Relaxed point defects in SeSr2Sb2AlLi (P2/m)

Each is one defect in a periodic cell, named by the atoms that it adds and removes. Nearby atoms may have rearranged, and its site needn't be the most stable one. Unless it was free, the lattice is the bulk crystal's, which may come from another functional.

One Se vacancy (Al12Li12Sb24Se11Sr24), relaxed in r2SCAN:
83
Lattice="-5.2429 0 -11.3175 0 -13.4946 0 -5.3328 0 22.689" pbc="T T T"
Sb -3.936 -11.248 -7.508
Sb -3.933 -6.747 -7.498
Sb -3.936 -2.247 -7.508
Al -5.24 -8.996 -6.611
Al -5.24 -4.498 -6.611
Al -5.244 0 -6.62
Li -3.965 -11.247 -4.722
Li -3.965 -6.747 -4.72
Li -3.965 -2.248 -4.722
Sb -5.337 -8.999 -3.901
Sb -5.337 -4.496 -3.901
Sb -5.341 0 -3.904
Sr -6.598 -11.245 -1.765
Sr -2.648 -8.996 -1.758
Sr -6.591 -6.747 -1.767
Sr -2.648 -4.499 -1.758
Sr -6.598 -2.25 -1.765
Sr -2.684 0 -1.773
Se -3.962 -11.239 0.008
Se 0 -9.002 0
Se -3.954 -6.747 0.012
Se 0 -4.493 0
Se -3.962 -2.256 0.008
Sr -1.329 -11.243 1.789
Sr -5.266 -8.993 1.784
Sr -1.317 -6.747 1.788
Sr -5.266 -4.501 1.784
Sr -1.329 -2.252 1.789
Sr -5.257 0 1.783
Sb -6.598 -11.244 3.848
Sb -6.598 -2.251 3.848
Sb -2.572 -9 3.921
Sb -6.603 -6.747 3.851
Sb -2.572 -4.495 3.921
Sb -2.574 0 3.919
Li -3.946 -11.248 4.746
Al -7.906 -8.998 4.738
Li -3.946 -6.747 4.743
Al -7.906 -4.497 4.738
Li -3.946 -2.247 4.746
Al -7.899 0 4.74
Li -6.629 -11.248 6.625
Al -2.669 -8.998 6.633
Li -6.63 -6.747 6.628
Al -2.669 -4.497 6.633
Li -6.629 -2.247 6.625
Al -2.676 0 6.632
Sb -3.978 -11.244 7.523
Sb -8.004 -9 7.45
Sb -3.973 -6.747 7.521
Sb -8.004 -4.495 7.45
Sb -3.978 -2.251 7.523
Sb -8.002 0 7.453
Sr -9.247 -11.243 9.583
Sr -5.31 -8.993 9.587
Sr -9.259 -6.747 9.583
Sr -5.31 -4.501 9.587
Sr -9.247 -2.252 9.583
Sr -5.318 0 9.589
Se -2.666 -8.994 11.344
Se -2.666 -4.501 11.344
Se -2.666 0 11.344
Se -6.614 -11.239 11.363
Se -6.621 -6.747 11.359
Se -6.614 -2.256 11.363
Sr -3.977 -11.245 13.136
Sr -7.927 -8.996 13.13
Sr -3.985 -6.747 13.138
Sr -7.927 -4.499 13.13
Sr -3.977 -2.25 13.136
Sr -7.892 0 13.144
Sb -5.239 -8.999 15.273
Sb -5.239 -4.496 15.273
Sb -5.235 0 15.276
Li -6.611 -11.247 16.094
Li -6.611 -6.747 16.091
Li -6.611 -2.248 16.094
Al -5.336 -8.996 17.982
Al -5.336 -4.498 17.982
Al -5.332 0 17.991
Sb -6.64 -11.248 18.88
Sb -6.642 -6.747 18.869
Sb -6.64 -2.247 18.88
